Relaxed point defects in Sn3Ir2Te3 (R-3)

Each is one defect in a periodic cell, named by the atoms that it adds and removes. Nearby atoms may have rearranged, and its site needn't be the most stable one. Unless it was free, the lattice is the bulk crystal's, which may come from another functional.

One interstitial Sn atom (Ir16Sn25Te24, charge +2), relaxed in r2SCAN+rVV10:
65
Lattice="-6.6188 -11.4641 0 -13.2376 0 0 0 -7.6428 -10.8278" pbc="T T T"
Sn -7.787 -13.325 -10.824
Sn -4.429 -11.447 -10.818
Sn -7.694 -9.57 -10.748
Sn -16.65 -18.452 -9.937
Sn -8.784 -16.609 -9.928
Sn -14.292 -10.712 -9.937
Ir -13.235 -15.271 -9.477
Ir -9.941 -9.536 -9.454
Ir -3.313 -9.532 -9.465
Ir -6.618 -15.218 -9.448
Te -17.439 -14.038 -9.292
Te -9.912 -12.188 -9.18
Te -5.639 -8.228 -9.192
Te -2.27 -7.432 -8.158
Te -14.542 -17.133 -8.122
Te -10.985 -15.45 -8.108
Te -14.248 -13.218 -8.111
Te -12.267 -9.684 -8.148
Te -11.964 -5.753 -8.145
Sn -6.083 -12.312 -7.998
Te -3.326 -10.661 -7.071
Te -8.907 -8.988 -7.082
Te -7.658 -14.696 -7.036
Ir -9.948 -13.363 -6.797
Ir -16.645 -13.339 -6.837
Ir -13.242 -7.628 -6.791
Ir -6.631 -7.618 -6.807
Sn -16.478 -15.915 -6.345
Sn -12.203 -12.172 -6.323
Sn -4.478 -6.258 -6.33
Sn -8.819 -11.416 -5.488
Sn -5.543 -9.574 -5.495
Sn -11.055 -7.669 -5.35
Sn -18.747 -13.457 -5.258
Sn -14.322 -9.467 -5.301
Sn -14.321 -5.833 -5.283
Sn -10.058 -14.631 -4.513
Sn -15.429 -12.795 -4.533
Sn -7.678 -6.89 -4.534
Ir -13.257 -11.456 -4.051
Ir -6.636 -11.454 -4.036
Ir -9.936 -5.71 -4.047
Ir -3.331 -5.714 -4.043
Te -10.976 -10.086 -3.754
Te -3.298 -8.37 -3.777
Te -12.261 -4.498 -3.72
Te -8.892 -3.611 -2.755
Te -11.964 -13.391 -2.733
Te -7.934 -13.321 -2.689
Te -17.603 -11.622 -2.68
Te -7.605 -9.385 -2.7
Te -5.655 -5.856 -2.743
Te -14.237 -10.852 -1.663
Te -9.989 -6.891 -1.676
Te -15.504 -5.175 -1.686
Ir -16.558 -9.541 -1.399
Ir -9.917 -9.532 -1.388
Ir -13.24 -3.8 -1.385
Ir -6.628 -3.803 -1.392
Sn -9.836 -12.073 -0.911
Sn -5.577 -8.336 -0.925
Sn -11.084 -2.437 -0.906
Sn -15.243 -7.669 -0.253
Sn -12.163 -9.526 -0.095
Sn -12.123 -5.745 -0.076

One interstitial Sn atom (Ir16Sn25Te24, charge -2), loosely relaxed in r2SCAN+rVV10:
65
Lattice="-6.6188 -11.4641 0 -13.2376 0 0 0 -7.6428 -10.8278" pbc="T T T"
Sn -7.75 -13.409 -10.668
Sn -7.693 -9.727 -10.591
Sn -4.598 -11.581 -10.509
Sn -8.771 -16.738 -9.884
Sn -14.325 -10.84 -9.893
Sn -10.078 -7.073 -9.877
Ir -6.607 -15.41 -9.457
Ir -13.241 -15.384 -9.439
Ir -10.006 -9.618 -9.396
Ir -3.307 -9.618 -9.381
Te -17.513 -14.1 -9.15
Te -10.03 -12.299 -9.17
Te -5.625 -8.268 -9.152
Te -10.973 -15.57 -8.061
Te -14.208 -13.317 -8.09
Te -6.644 -11.583 -8.05
Te -12.317 -9.776 -8.078
Te -2.274 -7.533 -8.071
Te -7.936 -5.764 -8.075
Te -11.988 -5.82 -8.044
Sn -7.573 -14.316 -7.288
Te -16.496 -10.806 -7
Te -8.98 -9.04 -7.013
Ir -10.012 -13.452 -6.78
Ir -6.653 -7.71 -6.766
Ir -16.496 -13.472 -6.74
Ir -13.259 -7.72 -6.692
Sn -4.478 -6.384 -6.264
Sn -12.232 -12.265 -6.25
Sn -9.833 -4.54 -6.249
Sn -5.621 -9.835 -5.657
Sn -8.75 -11.54 -5.551
Sn -5.582 -13.47 -5.515
Sn -11.06 -7.777 -5.265
Sn -14.363 -9.616 -5.247
Sn -14.265 -6.073 -5.027
Sn -15.404 -12.931 -4.453
Sn -7.667 -7.02 -4.464
Sn -3.371 -3.269 -4.528
Ir -13.257 -11.57 -3.96
Ir -6.625 -11.571 -3.993
Ir -9.921 -5.828 -3.982
Ir -3.325 -5.809 -3.991
Te -10.975 -10.194 -3.708
Te -16.547 -8.488 -3.724
Te -12.251 -4.553 -3.694
Te -17.6 -11.735 -2.666
Te -7.603 -9.505 -2.682
Te -5.65 -5.956 -2.675
Te -8.897 -3.728 -2.668
Te -5.325 -2.063 -2.673
Te -1.307 -1.965 -2.668
Te -14.239 -10.969 -1.572
Te -9.977 -7.003 -1.608
Te -15.553 -5.256 -1.589
Ir -16.558 -9.652 -1.343
Ir -9.92 -9.655 -1.335
Ir -13.255 -3.899 -1.334
Ir -6.641 -3.91 -1.319
Sn -5.576 -8.47 -0.899
Sn -11.114 -2.517 -0.862
Sn -3.229 -0.744 -0.864
Sn -12.183 -9.606 -0.08
Sn -15.397 -7.706 -0.083
Sn -12.158 -5.875 -0.068

One interstitial Sn atom (Ir16Sn25Te24, charge -4), loosely relaxed in r2SCAN+rVV10:
65
Lattice="-6.6188 -11.4641 0 -13.2376 0 0 0 -7.6428 -10.8278" pbc="T T T"
Sn -7.617 -13.198 -10.475
Sn -4.665 -11.454 -10.43
Sn -7.615 -9.782 -10.434
Sn -16.627 -18.488 -9.966
Sn -8.769 -16.635 -9.958
Sn -14.317 -10.75 -9.963
Ir -13.234 -15.29 -9.518
Ir -6.585 -15.354 -9.433
Ir -10.007 -9.551 -9.435
Ir -3.272 -9.491 -9.431
Te -17.472 -14.021 -9.209
Te -10.04 -12.258 -9.214
Te -5.597 -8.102 -9.223
Te -14.561 -17.12 -8.142
Te -10.987 -15.515 -8.145
Te -14.159 -13.225 -8.134
Sn -6.617 -11.464 -8.13
Te -12.313 -9.704 -8.123
Te -2.249 -7.414 -8.111
Te -11.911 -5.81 -8.115
Te -7.64 -14.828 -7.036
Te -16.436 -10.674 -7.046
Te -9.002 -8.909 -7.048
Ir -16.466 -13.379 -6.823
Ir -9.964 -13.438 -6.827
Ir -6.651 -7.577 -6.825
Ir -13.239 -7.639 -6.74
Sn -12.155 -12.178 -6.292
Sn -4.469 -6.294 -6.3
Sn -9.844 -4.442 -6.291
Sn -5.618 -13.154 -5.819
Sn -8.558 -11.478 -5.839
Sn -5.612 -9.724 -5.774
Sn -14.323 -9.489 -5.263
Sn -11.09 -7.673 -5.263
Sn -14.295 -5.787 -5.256
Sn -10.044 -14.644 -4.513
Sn -15.382 -12.847 -4.515
Sn -7.656 -6.913 -4.511
Ir -6.608 -11.463 -4.066
Ir -13.231 -11.481 -4.028
Ir -9.911 -5.725 -4.027
Ir -3.331 -5.731 -4.03
Te -10.935 -10.12 -3.783
Te -16.538 -8.394 -3.783
Te -12.246 -4.425 -3.781
Te -7.906 -13.328 -2.75
Te -17.594 -11.657 -2.73
Te -7.584 -9.417 -2.742
Te -5.652 -5.871 -2.693
Te -8.876 -3.632 -2.7
Te -5.33 -1.957 -2.683
Te -9.936 -6.897 -1.65
Te -14.226 -10.857 -1.648
Te -15.539 -5.167 -1.648
Ir -16.564 -9.561 -1.404
Ir -9.903 -9.558 -1.401
Ir -13.244 -3.804 -1.401
Ir -6.624 -3.825 -1.365
Sn -9.81 -12.108 -0.917
Sn -5.582 -8.373 -0.921
Sn -11.089 -2.442 -0.915
Sn -12.176 -9.499 -0.174
Sn -15.384 -7.614 -0.165
Sn -12.151 -5.8 -0.171

One interstitial Sn atom (Ir16Sn25Te24, charge +1, atomic moments summing to 0.6 μB), relaxed in r2SCAN+rVV10:
65
Lattice="-6.6188 -11.4641 0 -13.2376 0 0 0 -7.6428 -10.8278" pbc="T T T"
Sn -7.754 -13.308 -10.799
Sn -4.477 -11.468 -10.772
Sn -7.695 -9.576 -10.761
Sn -16.648 -18.454 -9.935
Sn -8.787 -16.61 -9.925
Sn -14.305 -10.727 -9.939
Ir -13.231 -15.277 -9.472
Ir -6.618 -15.238 -9.455
Ir -9.937 -9.54 -9.456
Ir -3.32 -9.534 -9.46
Te -17.476 -14.014 -9.287
Te -9.895 -12.192 -9.182
Te -5.646 -8.232 -9.197
Te -12.267 -9.691 -8.152
Te -2.269 -7.438 -8.156
Te -14.539 -17.136 -8.115
Te -10.982 -15.453 -8.1
Te -14.24 -13.221 -8.112
Te -11.965 -5.759 -8.145
Sn -6.106 -12.088 -8.04
Te -3.332 -10.668 -7.065
Te -8.907 -8.997 -7.079
Te -7.626 -14.677 -7.03
Ir -9.936 -13.363 -6.797
Ir -16.626 -13.34 -6.836
Ir -13.239 -7.636 -6.794
Ir -6.63 -7.63 -6.806
Sn -16.484 -15.909 -6.339
Sn -12.196 -12.175 -6.323
Sn -4.475 -6.269 -6.327
Sn -8.794 -11.423 -5.491
Sn -5.546 -9.587 -5.484
Sn -18.794 -13.424 -5.34
Sn -14.311 -9.461 -5.289
Sn -11.062 -7.672 -5.343
Sn -14.316 -5.812 -5.299
Sn -10.042 -14.636 -4.517
Sn -15.431 -12.798 -4.537
Sn -7.676 -6.899 -4.533
Ir -9.932 -5.719 -4.053
Ir -13.256 -11.458 -4.05
Ir -6.637 -11.454 -4.009
Ir -3.329 -5.717 -4.048
Te -10.972 -10.093 -3.754
Te -16.525 -8.368 -3.771
Te -12.267 -4.502 -3.732
Te -8.898 -3.616 -2.763
Te -11.959 -13.398 -2.741
Te -7.929 -13.332 -2.684
Te -17.602 -11.63 -2.679
Te -7.606 -9.389 -2.688
Te -5.653 -5.862 -2.749
Te -14.236 -10.853 -1.662
Te -9.978 -6.897 -1.674
Te -15.495 -5.193 -1.682
Ir -16.556 -9.548 -1.396
Ir -9.921 -9.542 -1.381
Ir -13.237 -3.808 -1.378
Ir -6.634 -3.805 -1.418
Sn -9.84 -12.086 -0.91
Sn -5.571 -8.34 -0.922
Sn -11.083 -2.443 -0.907
Sn -15.279 -7.655 -0.216
Sn -12.168 -9.522 -0.1
Sn -12.124 -5.762 -0.087

One interstitial Sn atom (Ir16Sn25Te24, charge -1, atomic moments summing to 0.7 μB), loosely relaxed in r2SCAN+rVV10:
65
Lattice="-6.6188 -11.4641 0 -13.2376 0 0 0 -7.6428 -10.8278" pbc="T T T"
Sn -7.75 -13.417 -10.683
Sn -7.7 -9.707 -10.625
Sn -4.589 -11.581 -10.521
Sn -8.758 -16.75 -9.882
Sn -14.322 -10.833 -9.902
Sn -10.077 -7.082 -9.871
Ir -6.592 -15.416 -9.451
Ir -13.238 -15.383 -9.436
Ir -9.992 -9.631 -9.395
Ir -3.309 -9.62 -9.379
Te -17.507 -14.099 -9.158
Te -10.026 -12.305 -9.161
Te -5.629 -8.274 -9.15
Te -14.205 -13.316 -8.092
Te -12.311 -9.779 -8.085
Te -2.274 -7.537 -8.071
Te -7.933 -5.767 -8.079
Te -10.971 -15.568 -8.046
Te -6.617 -11.605 -8.016
Te -11.983 -5.83 -8.037
Sn -7.622 -14.288 -7.358
Te -16.499 -10.803 -6.999
Te -8.973 -9.044 -7.014
Ir -10.022 -13.45 -6.756
Ir -6.654 -7.707 -6.764
Ir -16.493 -13.477 -6.75
Ir -13.256 -7.731 -6.694
Sn -12.245 -12.252 -6.258
Sn -4.479 -6.385 -6.262
Sn -9.826 -4.547 -6.258
Sn -5.612 -9.807 -5.627
Sn -5.545 -13.386 -5.519
Sn -8.781 -11.525 -5.521
Sn -11.055 -7.78 -5.27
Sn -14.364 -9.622 -5.247
Sn -14.279 -6.098 -5.034
Sn -15.392 -12.941 -4.454
Sn -7.672 -7.012 -4.465
Sn -3.374 -3.278 -4.509
Ir -13.255 -11.572 -3.954
Ir -6.637 -11.565 -3.99
Ir -9.928 -5.822 -3.989
Ir -3.328 -5.82 -3.985
Te -10.977 -10.192 -3.698
Te -16.552 -8.497 -3.716
Te -12.275 -4.552 -3.722
Te -17.604 -11.741 -2.656
Te -7.608 -9.502 -2.674
Te -5.654 -5.957 -2.674
Te -8.898 -3.733 -2.669
Te -5.323 -2.064 -2.665
Te -1.313 -1.959 -2.659
Te -14.237 -10.969 -1.574
Te -9.978 -7.002 -1.613
Te -15.556 -5.256 -1.588
Ir -16.555 -9.664 -1.34
Ir -9.919 -9.654 -1.33
Ir -13.258 -3.897 -1.346
Ir -6.641 -3.911 -1.318
Sn -5.575 -8.472 -0.909
Sn -11.111 -2.531 -0.861
Sn -3.231 -0.74 -0.856
Sn -12.176 -9.598 -0.075
Sn -15.392 -7.711 -0.087
Sn -12.16 -5.876 -0.076

One interstitial Sn atom (Ir16Sn25Te24, charge -3, atomic moments summing to 0.7 μB), loosely relaxed in r2SCAN+rVV10:
65
Lattice="-6.6188 -11.4641 0 -13.2376 0 0 0 -7.6428 -10.8278" pbc="T T T"
Sn -7.712 -13.381 -10.589
Sn -4.583 -11.59 -10.514
Sn -7.676 -9.757 -10.545
Sn -8.77 -16.74 -9.887
Sn -14.321 -10.842 -9.894
Sn -10.066 -7.086 -9.888
Ir -13.247 -15.385 -9.442
Ir -6.604 -15.427 -9.44
Ir -10.002 -9.628 -9.39
Ir -3.306 -9.621 -9.383
Te -10.024 -12.314 -9.153
Te -17.522 -14.101 -9.137
Te -5.623 -8.264 -9.15
Te -10.979 -15.581 -8.069
Te -14.204 -13.316 -8.086
Te -6.645 -11.611 -8.058
Te -12.32 -9.774 -8.081
Te -2.273 -7.533 -8.078
Te -11.967 -5.842 -8.063
Te -7.941 -5.764 -8.075
Sn -7.636 -14.634 -7.138
Te -16.477 -10.796 -6.99
Te -8.998 -9.027 -6.998
Ir -10.017 -13.477 -6.776
Ir -6.655 -7.706 -6.765
Ir -16.495 -13.468 -6.741
Ir -13.259 -7.715 -6.71
Sn -4.483 -6.384 -6.255
Sn -12.221 -12.255 -6.245
Sn -9.839 -4.538 -6.243
Sn -5.609 -9.826 -5.662
Sn -5.603 -13.462 -5.557
Sn -8.692 -11.573 -5.622
Sn -14.31 -5.788 -5.28
Sn -14.339 -9.561 -5.218
Sn -11.112 -7.755 -5.231
Sn -15.405 -12.92 -4.453
Sn -7.675 -7.022 -4.461
Sn -3.401 -3.269 -4.509
Ir -13.26 -11.557 -3.962
Ir -6.617 -11.569 -4.008
Ir -9.922 -5.822 -3.973
Ir -3.334 -5.808 -3.993
Te -10.967 -10.193 -3.715
Te -16.534 -8.47 -3.726
Te -12.251 -4.53 -3.701
Te -17.602 -11.736 -2.668
Te -7.605 -9.51 -2.686
Te -5.659 -5.959 -2.672
Te -8.894 -3.724 -2.658
Te -5.334 -2.049 -2.657
Te -1.301 -1.961 -2.672
Te -14.239 -10.968 -1.569
Te -9.967 -6.996 -1.597
Te -15.541 -5.267 -1.608
Ir -16.562 -9.652 -1.346
Ir -9.921 -9.654 -1.335
Ir -13.251 -3.898 -1.332
Ir -6.639 -3.913 -1.308
Sn -5.58 -8.464 -0.897
Sn -11.106 -2.525 -0.861
Sn -3.221 -0.74 -0.862
Sn -12.186 -9.606 -0.084
Sn -15.405 -7.703 -0.084
Sn -12.155 -5.88 -0.074

One interstitial Ir atom (Ir17Sn24Te24, charge +1), relaxed in r2SCAN+rVV10:
65
Lattice="-6.6188 -11.4641 0 -13.2376 0 0 0 -7.6428 -10.8278" pbc="T T T"
Sn -7.711 -13.297 -10.778
Sn -4.467 -11.48 -10.774
Sn -7.714 -9.549 -10.743
Sn -14.32 -10.731 -9.956
Sn -10.271 -7.106 -10.046
Sn -8.794 -16.615 -9.92
Ir -9.974 -9.548 -9.462
Ir -3.331 -9.537 -9.475
Ir -6.637 -15.259 -9.446
Ir -13.237 -15.216 -9.44
Te -4.354 -13.889 -9.164
Te -9.897 -12.189 -9.208
Te -5.667 -8.226 -9.197
Te -2.149 -7.494 -8.272
Te -14.239 -13.15 -8.119
Te -12.285 -9.708 -8.134
Te -11.917 -5.745 -8.127
Te -11.062 -15.377 -7.936
Te -7.453 -5.295 -7.475
Te -7.641 -14.628 -7.064
Te -3.343 -10.695 -7.081
Te -8.944 -8.936 -7.098
Ir -16.567 -13.336 -6.791
Ir -9.917 -13.272 -6.821
Ir -6.618 -7.755 -6.793
Ir -13.228 -7.622 -6.786
Sn -12.201 -12.149 -6.303
Sn -4.186 -6.845 -6.332
Sn -16.453 -15.851 -6.231
Ir -5.571 -4.828 -5.695
Sn -5.581 -13.338 -5.503
Sn -8.803 -11.376 -5.49
Sn -5.557 -9.709 -5.525
Sn -14.356 -9.467 -5.31
Sn -11.094 -7.65 -5.305
Sn -14.297 -5.72 -5.342
Sn -10.263 -14.651 -4.633
Sn -15.394 -12.8 -4.523
Sn -7.74 -6.985 -4.539
Ir -3.303 -5.73 -4.061
Ir -6.647 -11.476 -4.02
Ir -13.259 -11.425 -4.025
Ir -9.957 -5.72 -4.009
Te -12.273 -4.414 -3.761
Te -10.976 -10.067 -3.733
Te -16.544 -8.395 -3.718
Te -5.746 -5.59 -3.055
Te -11.962 -13.342 -2.701
Te -7.959 -13.335 -2.691
Te -17.605 -11.658 -2.703
Te -7.621 -9.431 -2.653
Te -8.918 -3.603 -2.725
Te -15.545 -5.211 -1.677
Te -14.245 -10.827 -1.63
Te -9.968 -6.874 -1.636
Ir -13.27 -3.813 -1.391
Ir -6.643 -3.766 -1.388
Ir -16.592 -9.558 -1.347
Ir -9.956 -9.523 -1.348
Sn -9.846 -12.084 -0.926
Sn -11.107 -2.476 -0.928
Sn -5.626 -8.476 -0.825
Sn -12.147 -5.754 -0.1
Sn -12.202 -9.479 -0.042
Sn -15.433 -7.641 -0.011

One interstitial Ir atom (Ir17Sn24Te24, charge +3), relaxed in r2SCAN+rVV10:
65
Lattice="-6.6188 -11.4641 0 -13.2376 0 0 0 -7.6428 -10.8278" pbc="T T T"
Sn -7.705 -13.308 -10.784
Sn -4.484 -11.483 -10.763
Sn -7.688 -9.548 -10.722
Sn -14.332 -10.738 -9.952
Sn -10.264 -7.13 -10.044
Sn -8.809 -16.611 -9.945
Ir -13.249 -15.214 -9.465
Ir -3.339 -9.533 -9.471
Ir -6.646 -15.278 -9.444
Ir -9.943 -9.566 -9.434
Te -4.368 -13.898 -9.172
Te -9.897 -12.213 -9.182
Te -5.648 -8.16 -9.166
Te -2.095 -7.528 -8.312
Te -14.258 -13.151 -8.132
Te -12.262 -9.731 -8.111
Te -11.91 -5.758 -8.13
Te -11.035 -15.42 -8.044
Te -14.113 -16.701 -7.498
Te -7.654 -14.667 -7.057
Te -3.368 -10.697 -7.084
Te -8.869 -8.908 -7.079
Ir -9.974 -13.355 -6.796
Ir -16.588 -13.334 -6.799
Ir -13.218 -7.641 -6.789
Ir -6.563 -7.563 -6.714
Sn -4.027 -6.842 -6.369
Sn -12.231 -12.169 -6.304
Sn -16.495 -15.844 -6.211
Ir -5.51 -4.872 -5.812
Sn -5.602 -13.328 -5.519
Sn -8.834 -11.385 -5.516
Sn -5.541 -9.637 -5.483
Sn -14.364 -9.485 -5.318
Sn -11.111 -7.642 -5.28
Sn -14.262 -5.735 -5.324
Sn -10.06 -14.62 -4.498
Sn -15.412 -12.805 -4.528
Sn -7.789 -7.008 -4.457
Ir -3.296 -5.734 -4.069
Ir -6.665 -11.466 -4.036
Ir -13.269 -11.44 -4.029
Ir -9.984 -5.711 -3.988
Te -12.279 -4.395 -3.755
Te -10.989 -10.075 -3.75
Te -16.542 -8.397 -3.709
Te -5.77 -5.522 -3.159
Te -11.966 -13.347 -2.706
Te -7.935 -13.304 -2.672
Te -17.623 -11.67 -2.71
Te -7.637 -9.431 -2.654
Te -8.933 -3.594 -2.708
Te -15.554 -5.223 -1.672
Te -14.26 -10.852 -1.634
Te -9.988 -6.869 -1.622
Ir -9.97 -9.523 -1.371
Ir -13.289 -3.802 -1.398
Ir -6.644 -3.766 -1.394
Ir -16.605 -9.579 -1.349
Sn -9.906 -12.079 -0.926
Sn -11.106 -2.489 -0.905
Sn -5.632 -8.526 -0.797
Sn -12.228 -9.464 -0.091
Sn -12.162 -5.743 -0.106
Sn -15.451 -7.651 -0.023

One interstitial Ir atom (Ir17Sn24Te24, charge -1), relaxed in r2SCAN+rVV10:
65
Lattice="-6.6188 -11.4641 0 -13.2376 0 0 0 -7.6428 -10.8278" pbc="T T T"
Sn -7.72 -9.581 -10.76
Sn -7.759 -13.347 -10.725
Sn -4.436 -11.483 -10.689
Sn -8.789 -16.697 -9.904
Sn -14.298 -10.739 -9.89
Sn -9.99 -6.979 -9.886
Ir -13.249 -15.272 -9.493
Ir -6.643 -15.315 -9.418
Ir -9.96 -9.532 -9.435
Ir -3.296 -9.535 -9.447
Te -4.352 -13.946 -9.19
Te -9.917 -12.186 -9.184
Te -5.622 -8.237 -9.197
Te -14.539 -17.147 -8.14
Te -10.968 -15.45 -8.14
Te -14.222 -13.233 -8.115
Te -12.279 -9.695 -8.085
Te -2.282 -7.434 -8.127
Te -11.962 -5.785 -8.103
Te -7.628 -14.673 -7.057
Te -3.359 -10.702 -7.071
Te -8.916 -9.003 -7.058
Ir -16.557 -13.366 -6.824
Ir -9.933 -13.356 -6.823
Ir -6.66 -7.66 -6.848
Ir -13.242 -7.632 -6.748
Sn -16.485 -15.924 -6.359
Sn -12.203 -12.224 -6.29
Sn -4.894 -5.919 -6.103
Sn -5.564 -13.343 -5.526
Sn -8.787 -11.435 -5.513
Sn -5.549 -9.572 -5.516
Sn -14.365 -9.478 -5.308
Sn -11.08 -7.676 -5.303
Sn -14.369 -5.755 -5.309
Sn -10.2 -14.665 -4.593
Sn -15.383 -12.769 -4.582
Sn -7.561 -6.723 -4.561
Ir -6.02 -4.443 -4.176
Ir -6.616 -11.469 -4.065
Ir -9.937 -5.732 -4.07
Ir -13.247 -11.436 -4.026
Ir -3.354 -5.735 -3.974
Te -10.943 -10.111 -3.753
Te -3.328 -8.379 -3.771
Te -12.227 -4.383 -3.758
Te -8.363 -3.769 -3.268
Te -7.937 -13.325 -2.709
Te -17.581 -11.683 -2.709
Te -7.585 -9.423 -2.67
Te -5.328 -1.927 -2.697
Te -5.469 -6.084 -2.316
Te -9.944 -6.866 -1.687
Te -14.224 -10.844 -1.646
Te -15.503 -5.148 -1.632
Ir -16.552 -9.593 -1.373
Ir -9.926 -9.527 -1.378
Ir -13.232 -3.774 -1.36
Ir -6.599 -3.831 -1.285
Sn -9.799 -12.073 -0.888
Sn -5.615 -8.61 -0.773
Sn -11.292 -2.277 -0.745
Sn -12.168 -9.517 -0.097
Sn -15.42 -7.61 -0.118
Sn -12.125 -5.769 -0.112

One interstitial Ir atom (Ir17Sn24Te24, charge -3), loosely relaxed in r2SCAN+rVV10:
65
Lattice="-6.6188 -11.4641 0 -13.2376 0 0 0 -7.6428 -10.8278" pbc="T T T"
Sn -7.729 -13.295 -10.59
Sn -4.627 -11.405 -10.481
Sn -8.796 -16.656 -9.958
Sn -14.297 -10.696 -9.953
Sn -7.504 -10.213 -9.96
Sn -9.959 -7.052 -9.983
Ir -6.628 -15.361 -9.457
Ir -13.273 -15.269 -9.518
Ir -9.978 -9.567 -9.391
Ir -3.272 -9.471 -9.43
Te -4.326 -13.938 -9.15
Te -10.108 -12.255 -9.229
Te -5.623 -8.166 -9.188
Ir -6.429 -12.255 -8.441
Te -11.013 -15.481 -8.156
Te -14.542 -17.127 -8.14
Te -14.167 -13.194 -8.114
Te -12.295 -9.678 -8.101
Te -2.259 -7.399 -8.101
Te -11.906 -5.798 -8.127
Te -7.64 -14.759 -7.081
Te -3.297 -10.677 -7.068
Te -8.956 -8.926 -7.023
Ir -9.944 -13.41 -6.855
Ir -16.487 -13.363 -6.808
Ir -6.622 -7.571 -6.793
Ir -13.24 -7.617 -6.734
Sn -16.443 -15.912 -6.314
Sn -12.11 -12.146 -6.251
Sn -8.11 -11.566 -6.343
Sn -4.477 -6.219 -6.306
Sn -5.546 -13.279 -5.657
Sn -5.487 -9.546 -5.552
Sn -14.355 -9.484 -5.292
Sn -14.301 -5.745 -5.268
Sn -11.131 -7.664 -5.211
Sn -10.039 -14.566 -4.509
Sn -15.391 -12.836 -4.491
Sn -7.676 -6.876 -4.505
Ir -6.58 -11.442 -4.146
Ir -13.269 -11.45 -4.025
Ir -9.934 -5.692 -4.022
Ir -3.337 -5.675 -4.035
Te -10.97 -10.1 -3.78
Te -3.3 -8.336 -3.764
Te -12.245 -4.371 -3.777
Te -7.923 -13.259 -2.785
Te -7.643 -9.412 -2.782
Te -17.611 -11.626 -2.703
Te -5.661 -5.842 -2.701
Te -8.883 -3.602 -2.651
Te -5.375 -1.924 -2.647
Te -10.012 -6.89 -1.66
Te -2.312 -5.113 -1.659
Te -14.273 -10.871 -1.635
Ir -16.585 -9.518 -1.402
Ir -9.947 -9.539 -1.391
Ir -13.25 -3.745 -1.411
Ir -6.635 -3.831 -1.324
Sn -9.838 -12.081 -0.919
Sn -5.62 -8.368 -0.941
Sn -11.06 -2.417 -0.891
Sn -12.241 -9.503 -0.191
Sn -15.382 -7.588 -0.194
Sn -12.211 -5.769 -0.177

One interstitial Ir atom (Ir17Sn24Te24, charge +2, atomic moments summing to 0.9 μB), relaxed in r2SCAN+rVV10:
65
Lattice="-6.6188 -11.4641 0 -13.2376 0 0 0 -7.6428 -10.8278" pbc="T T T"
Sn -7.706 -13.303 -10.781
Sn -4.479 -11.483 -10.769
Sn -7.702 -9.553 -10.734
Sn -14.328 -10.733 -9.953
Sn -10.271 -7.119 -10.047
Sn -8.812 -16.611 -9.923
Ir -13.247 -15.215 -9.456
Ir -3.338 -9.536 -9.473
Ir -6.642 -15.271 -9.444
Ir -9.959 -9.555 -9.447
Te -4.361 -13.896 -9.169
Te -9.893 -12.196 -9.19
Te -5.663 -8.197 -9.178
Te -2.126 -7.515 -8.286
Te -14.248 -13.149 -8.127
Te -12.277 -9.717 -8.125
Te -11.91 -5.752 -8.127
Te -11.043 -15.396 -8.002
Te -14.089 -16.727 -7.483
Te -7.644 -14.643 -7.063
Te -3.359 -10.694 -7.081
Te -8.903 -8.924 -7.089
Ir -16.577 -13.334 -6.796
Ir -9.943 -13.314 -6.806
Ir -6.589 -7.656 -6.751
Ir -13.224 -7.63 -6.787
Sn -4.105 -6.834 -6.352
Sn -12.214 -12.159 -6.307
Sn -16.469 -15.845 -6.218
Ir -5.54 -4.834 -5.761
Sn -5.59 -13.331 -5.511
Sn -8.814 -11.38 -5.509
Sn -5.552 -9.67 -5.504
Sn -14.362 -9.475 -5.315
Sn -11.102 -7.652 -5.295
Sn -14.275 -5.726 -5.331
Sn -10.118 -14.628 -4.55
Sn -15.403 -12.805 -4.527
Sn -7.764 -7.008 -4.488
Ir -3.296 -5.73 -4.064
Ir -6.657 -11.469 -4.028
Ir -13.264 -11.433 -4.029
Ir -9.969 -5.721 -3.999
Te -12.271 -4.403 -3.755
Te -10.98 -10.075 -3.74
Te -16.549 -8.395 -3.717
Te -5.763 -5.538 -3.133
Te -11.965 -13.345 -2.706
Te -7.945 -13.32 -2.681
Te -17.614 -11.669 -2.708
Te -8.932 -3.601 -2.715
Te -7.631 -9.433 -2.647
Te -15.554 -5.214 -1.673
Te -14.257 -10.842 -1.635
Te -9.974 -6.875 -1.629
Ir -16.604 -9.57 -1.351
Ir -9.966 -9.526 -1.355
Ir -13.281 -3.809 -1.394
Ir -6.644 -3.769 -1.396
Sn -9.883 -12.084 -0.924
Sn -11.109 -2.483 -0.914
Sn -5.634 -8.517 -0.801
Sn -12.221 -9.477 -0.065
Sn -12.151 -5.748 -0.102
Sn -15.445 -7.647 -0.02
